Relaxed structures: I4/mcm CuAl2(110) on Fddd RuGa2(010)

1 cell of CuAl2(110) on 1 of RuGa2(010), with [001] along [100]; the film is strained by +2.3% and −1.6% in the plane and −0.2% along its normal. The learned potential PET-MAD placed the film on the substrate, for up to three pairs of terminations. DFT then relaxed up to 6 Å on each side of the interface, with the rest of the substrate held and the rest of the film rigid, and the same atoms of each slab alone.

The interface (12 Al, 6 Cu, 22 Ga and 11 Ru atoms), relaxed in r2SCAN+rVV10:
51
Lattice="4.7142 0 0 2.3571 4.3342 0 0 0 48" pbc="T T F"
Ga 2.378 4.318 7.093
Ru 1.189 2.159 7.837
Ga 4.732 4.331 8.275
Ga 3.542 2.168 8.93
Ru 2.36 4.332 9.794
Ga 1.183 2.163 10.357
Ga 4.716 4.331 11.09
Ru 3.538 2.166 11.784
Ga 0 0 12.399
Ga 1.179 2.167 13.119
Ru 2.357 0 13.779
Ga 3.536 2.167 14.438
Ga 0 0 15.159
Ru 1.179 2.167 15.818
Ga 2.357 0 16.478
Ga 3.536 2.167 17.198
Ru 0 0 17.858
Ga 1.179 2.167 18.517
Ga 2.357 0 19.238
Ru 3.536 2.167 19.897
Ga 0 0 20.557
Ga 1.179 2.167 21.277
Ru 2.357 0 21.937
Ga 3.536 2.167 22.596
Ga 0 0 23.317
Ru 5.891 2.168 23.978
Ga 2.355 0.001 24.613
Ga 3.533 2.169 25.318
Ru 4.709 0.002 26.014
Ga 5.89 2.167 26.791
Ga 4.708 4.332 27.324
Ru 3.53 2.165 27.958
Ga 4.705 0.001 28.694
Al 2.347 1.405 30.017
Al 4.597 2.997 30.045
Al 4.631 0.005 31.378
Cu 5.815 2.17 32.124
Cu 3.458 2.174 32.161
Al 2.274 0.007 32.876
Al 4.637 1.358 34.229
Al 2.265 2.985 34.228
Al 2.267 0.005 35.552
Cu 3.445 2.172 36.318
Cu 5.802 2.171 36.318
Al 4.624 0.004 37.058
Al 2.266 1.375 38.398
Al 4.624 2.977 38.397
Al 4.623 0.006 39.777
Cu 3.446 2.172 40.493
Cu 5.803 2.173 40.491
Al 2.265 0.008 40.946

The strained slab of I4/mcm CuAl2(110) alone (12 Al and 6 Cu atoms), relaxed in r2SCAN+rVV10:
18
Lattice="4.7142 0 0 2.3571 4.3342 0 0 0 24" pbc="T T F"
Al 2.272 1.396 6.506
Al 4.596 2.954 6.507
Al 4.613 0.008 7.784
Cu 3.435 2.175 8.663
Cu 5.792 2.175 8.654
Al 2.256 0.008 9.334
Al 4.621 1.359 10.746
Al 2.253 2.989 10.747
Al 2.261 0.006 12.071
Cu 3.44 2.172 12.837
Cu 5.797 2.172 12.838
Al 4.619 0.005 13.577
Al 2.261 1.376 14.918
Al 4.619 2.978 14.916
Al 4.618 0.007 16.296
Cu 3.441 2.173 17.013
Cu 5.797 2.174 17.011
Al 2.26 0.009 17.465

The interface (12 Al, 6 Cu, 22 Ga and 11 Ru atoms), relaxed in r2SCAN+rVV10:
51
Lattice="4.7142 0 0 2.3571 4.3342 0 0 0 48" pbc="T T F"
Ga 2.378 4.318 7.076
Ru 1.189 2.159 7.82
Ga 4.732 4.331 8.258
Ga 3.542 2.168 8.913
Ru 2.36 4.332 9.777
Ga 1.183 2.163 10.34
Ga 4.716 4.331 11.073
Ru 3.538 2.166 11.768
Ga 0 0 12.382
Ga 1.179 2.167 13.102
Ru 2.357 0 13.762
Ga 3.536 2.167 14.421
Ga 0 0 15.142
Ru 1.179 2.167 15.801
Ga 2.357 0 16.461
Ga 3.536 2.167 17.181
Ru 0 0 17.841
Ga 1.179 2.167 18.5
Ga 2.357 0 19.221
Ru 3.536 2.167 19.88
Ga 0 0 20.54
Ga 1.179 2.167 21.26
Ru 2.357 0 21.92
Ga 3.536 2.167 22.579
Ga 0 0 23.3
Ru 5.882 2.176 23.962
Ga 2.354 0.013 24.578
Ga 3.518 2.187 25.325
Ru 4.699 0.026 25.987
Ga 5.885 2.18 26.798
Ga 2.365 0.003 27.252
Ru 3.504 2.166 27.974
Ga 0.072 0.07 28.619
Al 2.537 0.843 29.918
Cu 6.015 2.941 30.359
Cu 3.667 3.056 30.479
Al 4.891 0.86 31.314
Al 2.512 2.205 32.526
Al 4.859 3.813 32.522
Al 4.884 0.823 33.927
Cu 3.693 2.979 34.635
Cu 6.05 3.01 34.612
Al 2.514 0.828 35.384
Al 4.869 2.182 36.706
Al 2.511 3.82 36.705
Al 2.509 0.832 38.11
Cu 3.689 2.999 38.789
Cu 6.047 2.999 38.792
Al 4.867 0.831 39.709
Al 2.51 2.217 40.923
Al 4.864 3.782 40.921

The strained slab of I4/mcm CuAl2(110) alone (12 Al and 6 Cu atoms), relaxed in r2SCAN+rVV10:
18
Lattice="4.7142 0 0 2.3571 4.3342 0 0 0 24" pbc="T T F"
Al 2.482 0.866 6.475
Cu 3.661 3.032 6.982
Cu 6.018 3.033 6.982
Al 4.839 0.865 7.69
Al 2.487 2.231 9.071
Al 4.832 3.835 9.071
Al 4.837 0.865 10.392
Cu 3.658 3.032 11.162
Cu 6.016 3.031 11.166
Al 2.479 0.864 11.928
Al 4.835 2.218 13.25
Al 2.476 3.856 13.248
Al 2.474 0.868 14.654
Cu 3.654 3.034 15.332
Cu 6.012 3.035 15.335
Al 4.832 0.866 16.253
Al 2.475 2.253 17.467
Al 4.83 3.817 17.465
